Relaxed structures: P-3m1 MgBe2N2(10-11) on I-42d CuBSe2(110)

4 cells of MgBe2N2(10-11) on 2 of CuBSe2(110), with [2-1-1-3] along [1-11]; the film is strained by +4.4% and +3.7% in the plane and −1.7% along its normal. The learned potential PET-MAD placed the film on the substrate, for up to three pairs of terminations. DFT then relaxed up to 6 Å on each side of the interface, with the rest of the substrate held and the rest of the film rigid, and the same atoms of each slab alone.

The interface (20 B, 56 Be, 20 Cu, 28 Mg, 56 N and 40 Se atoms), relaxed in r2SCAN+rVV10:
220
Lattice="6.0952 0 0 3.0293 11.7986 0 0 0 48" pbc="T T F"
Se 5.229 0.95 6.877
Se 3.696 6.85 6.877
Se 1.321 3.395 7.531
Se 5.883 9.294 7.531
Cu 1.894 5.713 7.808
Cu 6.456 11.612 7.808
B 5.563 2.562 7.876
B 4.03 8.461 7.876
Cu 5.966 0.221 9.041
Cu 4.433 6.121 9.041
Se 4.337 3.617 9.072
Se 2.804 9.516 9.072
B 2.36 2.938 9.252
B 6.922 8.837 9.252
Se 2.181 0.868 9.459
Se 6.743 6.767 9.459
Se 1.467 3.819 10.952
Se 6.029 9.718 10.952
Cu 5.363 2.962 11.133
B 7.603 5.894 11.131
Cu 3.83 8.861 11.133
B 6.07 11.793 11.131
Se 5.032 0.606 11.266
Se 3.5 6.506 11.266
Se 1.989 0.601 12.81
Se 6.551 6.501 12.81
B 0 0 12.982
Cu 2.281 2.95 12.982
B 4.562 5.899 12.982
Cu 6.843 8.849 12.982
Se 4.48 3.823 13.154
Se 2.947 9.722 13.154
Se 5.247 0.874 14.674
Se 3.714 6.773 14.674
Cu 3.048 0 14.846
B 5.329 2.95 14.846
Cu 1.515 5.899 14.846
B 3.796 8.849 14.846
Se 1.222 3.551 15.018
Se 5.785 9.45 15.018
Se 4.27 3.551 16.539
Se 2.737 9.45 16.539
Cu 0 0 16.711
B 2.281 2.95 16.711
Cu 4.562 5.899 16.711
B 6.843 8.849 16.711
Se 2.199 0.874 16.883
Se 6.762 6.773 16.883
Se 1.433 3.823 18.403
Se 5.995 9.722 18.403
B 3.048 0 18.575
Cu 5.329 2.95 18.575
B 1.515 5.899 18.575
Cu 3.796 8.849 18.575
Se 5.037 0.601 18.747
Se 3.503 6.501 18.747
Se 1.978 0.596 20.276
Se 6.532 6.5 20.264
Cu 2.286 2.956 20.442
B 4.549 5.869 20.416
Cu 6.838 8.86 20.449
B 9.111 11.775 20.424
Se 4.492 3.799 20.603
Se 2.947 9.706 20.594
Se 5.26 0.858 22.111
Se 3.705 6.765 22.076
B 5.403 2.936 22.29
B 3.855 8.838 22.269
Cu 7.503 6.149 22.433
Cu 2.923 0.365 22.508
Se 1.251 3.627 22.487
Se 5.793 9.565 22.479
B 2.497 2.439 23.537
B 7.038 8.384 23.52
Cu 4.762 5.651 23.84
Cu 3.273 11.56 23.898
Se 4.307 3.328 24.002
Se 2.768 9.222 23.984
Se 6.681 6.775 24.536
Se 2.14 0.896 24.671
Be 1.667 6.356 26.943
Be 0.136 0.452 26.989
Be 0.901 3.396 26.988
Be 2.432 9.297 26.977
N 5.877 2.113 27.248
N 6.632 5.058 27.244
N 8.144 10.965 27.225
Mg 3.733 1.099 27.311
Mg 4.495 4.042 27.329
Mg 5.23 6.999 27.347
N 7.4 8.034 27.275
Mg 6.019 9.929 27.367
N 3.236 5.947 27.548
N 1.708 0.041 27.584
N 2.474 2.996 27.559
N 4.001 8.898 27.572
Be 1.363 1.709 28.101
Be 2.124 4.662 28.082
Be 2.874 7.612 28.097
Be 3.646 10.553 28.098
Be 5.486 2.216 28.961
Be 6.247 5.165 28.959
Be 7.008 8.116 28.97
Be 7.762 11.072 28.963
N 4.309 0.946 29.469
N 5.065 3.895 29.471
N 5.823 6.845 29.473
N 6.583 9.799 29.478
Mg 3.023 2.854 29.633
Mg 3.778 5.798 29.635
Mg 4.534 8.746 29.642
Mg 5.298 11.704 29.643
N 0.957 1.817 29.798
N 1.716 4.768 29.791
N 2.475 7.712 29.801
N 3.224 10.667 29.794
Be 5.875 0.55 30.307
Be 6.633 3.498 30.305
Be 7.391 6.445 30.307
Be 8.147 9.399 30.308
Be 3.947 1.037 31.189
Be 4.704 3.986 31.189
Be 5.461 6.936 31.189
Be 6.219 9.886 31.189
N 3.524 2.716 31.715
N 4.281 5.666 31.715
N 5.038 8.616 31.715
N 5.796 11.565 31.715
Mg 1.471 1.685 31.864
Mg 2.228 4.634 31.864
Mg 2.986 7.584 31.864
Mg 3.743 10.534 31.864
N 5.513 0.649 32.011
N 6.271 3.599 32.011
N 7.028 6.549 32.011
N 7.785 9.498 32.011
Be 5.09 2.327 32.536
Be 5.847 5.277 32.536
Be 6.604 8.227 32.536
Be 7.362 11.176 32.536
Be 3.17 2.81 33.423
Be 3.927 5.759 33.423
Be 4.684 8.709 33.423
Be 5.442 11.659 33.423
N 1.989 1.54 33.949
N 2.747 4.489 33.949
N 3.504 7.439 33.949
N 4.261 10.389 33.949
Mg 6.032 0.508 34.098
Mg 6.789 3.458 34.098
Mg 7.547 6.407 34.098
Mg 8.304 9.357 34.098
N 4.736 2.422 34.244
N 5.494 5.372 34.244
N 6.251 8.322 34.244
N 7.008 11.271 34.244
Be 3.555 1.151 34.769
Be 4.313 4.1 34.769
Be 5.07 7.05 34.769
Be 5.827 10 34.769
Be 1.636 1.633 35.656
Be 2.393 4.583 35.656
Be 3.15 7.532 35.656
Be 3.907 10.482 35.656
N 0.455 0.363 36.182
N 1.212 3.312 36.182
N 1.97 6.262 36.182
N 2.727 9.212 36.182
Mg 5.255 2.281 36.331
Mg 6.012 5.231 36.331
Mg 6.77 8.18 36.331
Mg 7.527 11.13 36.331
N 3.202 1.246 36.477
N 3.959 4.195 36.477
N 4.717 7.145 36.477
N 5.474 10.095 36.477
Be 2.778 2.924 37.002
Be 3.536 5.873 37.002
Be 4.293 8.823 37.002
Be 5.05 11.773 37.002
Be 6.189 0.465 37.879
Be 6.946 3.414 37.879
Be 7.703 6.364 37.879
Be 8.461 9.313 37.879
N 5.769 2.147 38.387
N 6.526 5.096 38.387
N 7.283 8.046 38.387
N 8.041 10.995 38.387
Mg 3.709 1.109 38.55
Mg 4.467 4.059 38.55
Mg 5.224 7.008 38.55
Mg 5.981 9.958 38.55
N 1.655 0.066 38.71
N 2.412 3.016 38.71
N 3.17 5.965 38.71
N 3.927 8.915 38.71
Be 1.233 1.747 39.226
Be 1.991 4.697 39.226
Be 2.748 7.646 39.226
Be 3.505 10.596 39.226
Be 5.354 2.254 40.094
Be 6.112 5.204 40.094
Be 6.869 8.153 40.094
Be 7.626 11.103 40.094
N 4.255 0.964 40.62
N 5.013 3.914 40.62
N 5.77 6.864 40.62
N 6.528 9.813 40.62
Mg 2.99 2.872 40.838
Mg 3.748 5.821 40.838
Mg 4.505 8.771 40.838
Mg 5.262 11.72 40.838
N 0.86 1.843 40.943
N 1.617 4.792 40.943
N 2.375 7.742 40.943
N 3.132 10.692 40.943
Be 5.83 0.561 41.201
Be 6.588 3.51 41.201
Be 7.345 6.46 41.201
Be 8.102 9.409 41.201

The strained slab of P-3m1 MgBe2N2(10-11) alone (56 Be, 28 Mg and 56 N atoms), relaxed in r2SCAN+rVV10:
140
Lattice="6.0952 0 0 3.0293 11.7986 0 0 0 28" pbc="T T F"
Be 0.138 0.439 6.888
Be 0.895 3.388 6.888
Be 1.652 6.338 6.888
Be 2.409 9.288 6.888
N 5.866 2.105 7.141
N 6.623 5.055 7.141
N 7.381 8.005 7.141
N 8.138 10.954 7.141
Mg 3.727 1.086 7.259
Mg 4.484 4.035 7.259
Mg 5.242 6.985 7.259
Mg 5.999 9.935 7.259
N 1.71 0.035 7.467
N 2.468 2.984 7.467
N 3.225 5.934 7.467
N 3.982 8.883 7.467
Be 1.362 1.696 7.996
Be 2.12 4.646 7.996
Be 2.877 7.596 7.996
Be 3.634 10.545 7.996
Be 5.485 2.206 8.867
Be 6.242 5.155 8.867
Be 6.999 8.105 8.867
Be 7.757 11.055 8.867
N 4.303 0.935 9.377
N 5.06 3.885 9.377
N 5.817 6.835 9.377
N 6.574 9.784 9.377
Mg 3.011 2.841 9.545
Mg 3.768 5.791 9.545
Mg 4.526 8.741 9.545
Mg 5.283 11.69 9.545
N 0.948 1.805 9.698
N 1.706 4.755 9.698
N 2.463 7.705 9.698
N 3.22 10.654 9.698
Be 5.867 0.538 10.213
Be 6.625 3.487 10.213
Be 7.382 6.437 10.213
Be 8.139 9.387 10.213
Be 3.94 1.026 11.093
Be 4.697 3.975 11.093
Be 5.454 6.925 11.093
Be 6.212 9.874 11.093
N 3.517 2.705 11.62
N 4.274 5.655 11.62
N 5.031 8.604 11.62
N 5.789 11.554 11.62
Mg 1.464 1.673 11.768
Mg 2.221 4.623 11.768
Mg 2.979 7.573 11.768
Mg 3.736 10.522 11.768
N 5.506 0.638 11.915
N 6.264 3.588 11.915
N 7.021 6.537 11.915
N 7.778 9.487 11.915
Be 5.082 2.316 12.44
Be 5.84 5.266 12.44
Be 6.597 8.215 12.44
Be 7.354 11.165 12.44
Be 3.163 2.799 13.327
Be 3.92 5.748 13.327
Be 4.677 8.698 13.327
Be 5.435 11.648 13.327
N 1.982 1.528 13.853
N 2.74 4.478 13.853
N 3.497 7.428 13.853
N 4.254 10.377 13.853
Mg 6.025 0.497 14.002
Mg 6.782 3.446 14.002
Mg 7.54 6.396 14.002
Mg 8.297 9.346 14.002
N 4.729 2.411 14.148
N 5.487 5.361 14.148
N 6.244 8.31 14.148
N 7.001 11.26 14.148
Be 3.548 1.139 14.673
Be 4.306 4.089 14.673
Be 5.063 7.039 14.673
Be 5.82 9.988 14.673
Be 1.628 1.622 15.56
Be 2.386 4.572 15.56
Be 3.143 7.521 15.56
Be 3.9 10.471 15.56
N 0.448 0.352 16.086
N 1.205 3.301 16.086
N 1.963 6.251 16.086
N 2.72 9.201 16.086
Mg 5.248 2.27 16.235
Mg 6.005 5.219 16.235
Mg 6.763 8.169 16.235
Mg 7.52 11.119 16.235
N 3.195 1.234 16.381
N 3.952 4.184 16.381
N 4.71 7.134 16.381
N 5.467 10.084 16.381
Be 2.771 2.912 16.907
Be 3.529 5.862 16.907
Be 4.286 8.812 16.907
Be 5.043 11.761 16.907
Be 6.182 0.453 17.784
Be 6.939 3.403 17.784
Be 7.696 6.353 17.784
Be 8.454 9.302 17.784
N 5.761 2.135 18.291
N 6.519 5.085 18.291
N 7.276 8.035 18.291
N 8.034 10.984 18.291
Mg 3.702 1.098 18.454
Mg 4.46 4.048 18.454
Mg 5.217 6.997 18.454
Mg 5.974 9.947 18.454
N 1.648 0.055 18.614
N 2.405 3.005 18.614
N 3.163 5.954 18.614
N 3.92 8.904 18.614
Be 1.226 1.736 19.131
Be 1.984 4.686 19.131
Be 2.741 7.635 19.131
Be 3.498 10.585 19.131
Be 5.347 2.243 19.998
Be 6.104 5.192 19.998
Be 6.862 8.142 19.998
Be 7.619 11.092 19.998
N 4.248 0.953 20.525
N 5.006 3.903 20.525
N 5.763 6.852 20.525
N 6.52 9.802 20.525
Mg 2.983 2.86 20.742
Mg 3.74 5.81 20.742
Mg 4.498 8.76 20.742
Mg 5.255 11.709 20.742
N 0.853 1.832 20.847
N 1.61 4.781 20.847
N 2.368 7.731 20.847
N 3.125 10.681 20.847
Be 5.823 0.549 21.105
Be 6.581 3.499 21.105
Be 7.338 6.449 21.105
Be 8.095 9.398 21.105
